Relaxed point defects in Y2BeSi (Amm2)

Each is one defect in a periodic cell, named by the atoms that it adds and removes. Nearby atoms may have rearranged, and its site needn't be the most stable one. Unless it was free, the lattice is the bulk crystal's, which may come from another functional.

One Y vacancy (Be12Si12Y23, net moment 8 μB), relaxed in r2SCAN:
47
Lattice="0 0 10.7048 -7.8043 -6.2048 5.3524 15.6085 0 -21.4095" pbc="T T T"
Y 13.684 0 -18.434
Y 11.692 -2.08 -16.076
Si 13.626 0 -15.261
Si 9.778 -4.101 -15.198
Be 7.804 -4.096 -13.988
Be 11.734 0 -13.923
Y 9.774 -2.063 -13.018
Y 7.804 -4.118 -10.743
Y 7.804 0 -10.699
Y 11.688 0 -10.679
Si 9.752 -2.076 -9.844
Be 7.804 -2.112 -8.568
Be 11.696 -2.089 -8.568
Y 5.89 -4.175 -7.652
Y 9.719 -4.175 -7.652
Y 5.874 0 -7.666
Y 9.735 0 -7.666
Y 3.917 -2.08 -5.371
Y 7.804 -2.039 -5.346
Si 1.948 -4.129 -4.491
Si 5.831 -4.101 -4.493
Si 5.835 0 -4.487
Si 9.774 0 -4.487
Be 0 -4.093 -3.216
Be 3.892 -4.116 -3.216
Be 3.875 0 -3.219
Be 7.804 0 -3.208
Y 5.835 -2.063 -2.313
Y 1.915 -2.029 -2.3
Y 0 -4.166 0.007
Y 3.888 -4.124 -0.018
Y 3.92 0 0.026
Si 1.973 -2.104 0.859
Si 5.856 -2.076 0.861
Be 0 -2.109 2.069
Be 3.913 -2.089 2.136
Y -1.97 -4.142 3.039
Y 1.97 -4.142 3.039
Y 1.925 0 2.975
Y 0 -2.086 5.314
Si 1.982 0 6.148
Si -1.948 -4.129 6.214
Be 0 0 7.248
Be -3.892 -4.116 7.489
Y -1.915 -2.029 8.405
Y -3.888 -4.124 10.686
Si -1.973 -2.104 11.564

One Be vacancy (Be11Si12Y24, net moment 9.6 μB), relaxed in r2SCAN:
47
Lattice="0 0 10.7048 -7.8043 -6.2048 5.3524 15.6085 0 -21.4095" pbc="T T T"
Y 13.641 0 -18.357
Y 11.669 -2.085 -16.083
Si 13.534 0 -15.291
Si 9.755 -4.143 -15.195
Be 11.665 0 -13.959
Be 7.804 -4.133 -13.913
Y 9.743 -2.068 -13.01
Y 7.804 -4.225 -10.657
Y 7.804 0 -10.668
Y 11.708 0 -10.708
Si 9.755 -2.088 -9.859
Be 7.804 -2.133 -8.574
Be 11.698 -2.089 -8.58
Y 5.825 -4.176 -7.687
Y 9.784 -4.176 -7.687
Y 5.867 0 -7.688
Y 9.741 0 -7.688
Y 3.94 -2.085 -5.378
Y 7.804 -2.097 -5.383
Si 1.95 -4.117 -4.506
Si 5.854 -4.143 -4.491
Si 5.883 0 -4.507
Si 9.725 0 -4.507
Be 3.943 0 -3.254
Be 0 -4.071 -3.221
Be 3.893 -4.116 -3.227
Be 7.804 0 -3.238
Y 5.866 -2.068 -2.305
Y 1.979 -2.029 -2.335
Y 0 -4.108 -0.031
Y 3.864 -4.119 -0.026
Y 3.9 0 -0.003
Y 0 0 0.078
Si 5.854 -2.088 0.846
Si 1.951 -2.062 0.862
Be 0 -2.072 2.144
Be 3.911 -2.089 2.125
Y -1.938 -4.137 3.047
Y 1.938 -4.137 3.047
Y 1.968 0 3.053
Y 0 -1.98 5.4
Si 2.075 0 6.118
Si -1.95 -4.117 6.198
Be -3.893 -4.116 7.477
Y -1.979 -2.029 8.37
Y -3.864 -4.119 10.679
Si -1.951 -2.062 11.567

One Si vacancy (Be12Si11Y24, net moment 10.5 μB), relaxed in r2SCAN:
47
Lattice="0 0 10.7048 -7.8043 -6.2048 5.3524 15.6085 0 -21.4095" pbc="T T T"
Y 13.673 0 -18.368
Y 11.697 -2.062 -16.059
Si 9.755 -4.141 -15.227
Si 13.632 0 -15.18
Be 7.805 -4.148 -13.95
Be 11.697 0 -13.901
Be 15.442 0 -13.778
Y 9.755 -2.099 -13.002
Y 7.783 -4.183 -10.685
Y 7.811 0 -10.71
Y 11.7 0 -10.71
Y 15.59 0 -10.735
Si 9.755 -2.118 -9.852
Be 7.811 -2.089 -8.572
Be 11.699 -2.089 -8.572
Y 5.838 0 -7.663
Y 9.755 0 -7.671
Y 9.755 -4.195 -7.65
Y 5.819 -4.085 -7.647
Y 7.814 -2.062 -5.355
Y 3.923 -2.022 -5.333
Si 1.951 -4.087 -4.5
Si 5.844 -4.129 -4.511
Si 5.879 0 -4.475
Si 9.755 0 -4.493
Be 0.007 -4.116 -3.22
Be 3.895 -4.116 -3.22
Be 7.814 0 -3.197
Be 4.069 0 -3.073
Y 5.887 -2.12 -2.294
Y 1.951 -2.01 -2.297
Y 0.009 -4.142 -0.002
Y 3.893 -4.142 -0.002
Y 3.92 0 -0.03
Si 1.951 -2.064 0.83
Si 5.863 -2.076 0.841
Be 0.001 -2.057 2.108
Be 3.901 -2.057 2.108
Y 1.951 0 2.976
Y -1.917 -4.085 3.058
Y 1.951 -4.105 3.055
Y -0.021 -2.022 5.372
Si -1.941 -4.129 6.193
Be -3.903 -4.148 7.46
Y -1.985 -2.12 8.41
Y -3.881 -4.183 10.725
Si -1.961 -2.076 11.546
